Relaxed surfaces of Tm3Mg2Al (P4/mmm)

Miller indices refer to the conventional cell with roughly a = 3.7 Å, c = 11.0 Å. A slab's termination, or an adsorbate's site, needn't be the most stable one. Unless it was free, the lattice is the bulk crystal's, which may come from another functional.

A (001) slab (1 Al, 2 Mg and 3 Tm atoms, net moment 0.8 μB), relaxed in r2SCAN with the first 2 atoms held:
6
Lattice="3.6553 0 0 0 3.6553 0 0 0 24.4787" pbc="T T F"
Tm 0 0 11.078
Mg 1.828 1.828 13.014
Tm 0 0 7.705
Al 1.828 1.828 9.358
Tm 0 0 14.93
Mg 1.828 1.828 16.954

A (001) slab (1 Al, 2 Mg and 3 Tm atoms, net moment 0.2 μB), relaxed in r2SCAN with the first 2 atoms held:
6
Lattice="3.6553 0 0 0 3.6553 0 0 0 24.5074" pbc="T T F"
Tm 0 0 11.493
Al 1.828 1.828 13.207
Tm 0 0 7.748
Mg 1.828 1.828 9.595
Tm 0 0 14.95
Mg 1.828 1.828 17.002

A (103) slab (4 Al, 8 Mg and 12 Tm atoms, net moment 2.2 μB), relaxed in r2SCAN with the first 12 atoms held:
24
Lattice="3.6553 0 0 0 15.6136 0 0 0 23.3003" pbc="T T F"
Mg 1.828 1.315 10.311
Tm 0 3.956 10.349
Al 1.828 11.763 10.349
Tm 0 14.267 10.252
Mg 1.828 6.597 10.388
Tm 0 9.259 10.446
Tm 0 11.699 12.854
Mg 1.828 14.361 12.913
Tm 0 1.389 12.951
Mg 1.828 4.03 12.99
Tm 0 6.692 13.048
Al 1.828 9.196 12.951
Tm 0 1.051 7.65
Mg 1.828 3.814 7.655
Mg 1.828 9.206 7.731
Tm 0 6.543 7.816
Al 1.828 14.314 7.787
Tm 0 11.904 7.864
Tm 0 9.055 15.436
Al 1.828 6.644 15.514
Tm 0 14.415 15.485
Mg 1.828 1.53 15.645
Mg 1.828 11.752 15.57
Tm 0 4.293 15.651

A (100) slab (3 Al, 6 Mg and 9 Tm atoms, net moment 2.1 μB), relaxed in r2SCAN with the first 6 atoms held:
18
Lattice="3.6553 0 0 0 11.1146 0 0 0 24.4382" pbc="T T F"
Tm 0 1.714 11.305
Tm 0 5.557 11.305
Tm 0 9.4 11.305
Al 1.828 0 13.133
Mg 1.828 3.65 13.133
Mg 1.828 7.465 13.133
Tm 0 5.557 7.708
Tm 0 1.742 7.751
Tm 0 9.373 7.751
Al 1.828 0 9.44
Mg 1.828 3.669 9.507
Mg 1.828 7.445 9.507
Tm 0 1.765 14.946
Tm 0 9.35 14.946
Tm 0 5.557 15.036
Al 1.828 0 16.536
Mg 1.828 3.523 16.936
Mg 1.828 7.592 16.936

A (110) slab (5 Al, 10 Mg and 15 Tm atoms, net moment 5.4 μB), relaxed in r2SCAN:
30
Lattice="5.1693 0 0 0 11.1146 0 0 0 25.6386" pbc="T T F"
Mg 2.585 3.599 7.607
Mg 2.585 7.516 7.607
Al 2.585 0 7.674
Tm 0 5.557 7.669
Tm 0 1.674 7.776
Tm 0 9.44 7.776
Tm 2.585 5.557 10.122
Mg 0 3.684 10.24
Mg 0 7.43 10.24
Al 0 0 10.319
Tm 2.585 1.749 10.274
Tm 2.585 9.366 10.274
Al 2.585 0 12.819
Tm 0 1.747 12.819
Mg 2.585 3.713 12.819
Tm 0 5.557 12.819
Mg 2.585 7.402 12.819
Tm 0 9.368 12.819
Al 0 0 15.32
Tm 2.585 1.749 15.364
Mg 0 3.684 15.398
Mg 0 7.43 15.398
Tm 2.585 9.366 15.364
Tm 2.585 5.557 15.516
Tm 0 1.674 17.863
Tm 0 9.44 17.863
Al 2.585 0 17.965
Mg 2.585 3.599 18.032
Tm 0 5.557 17.969
Mg 2.585 7.516 18.032
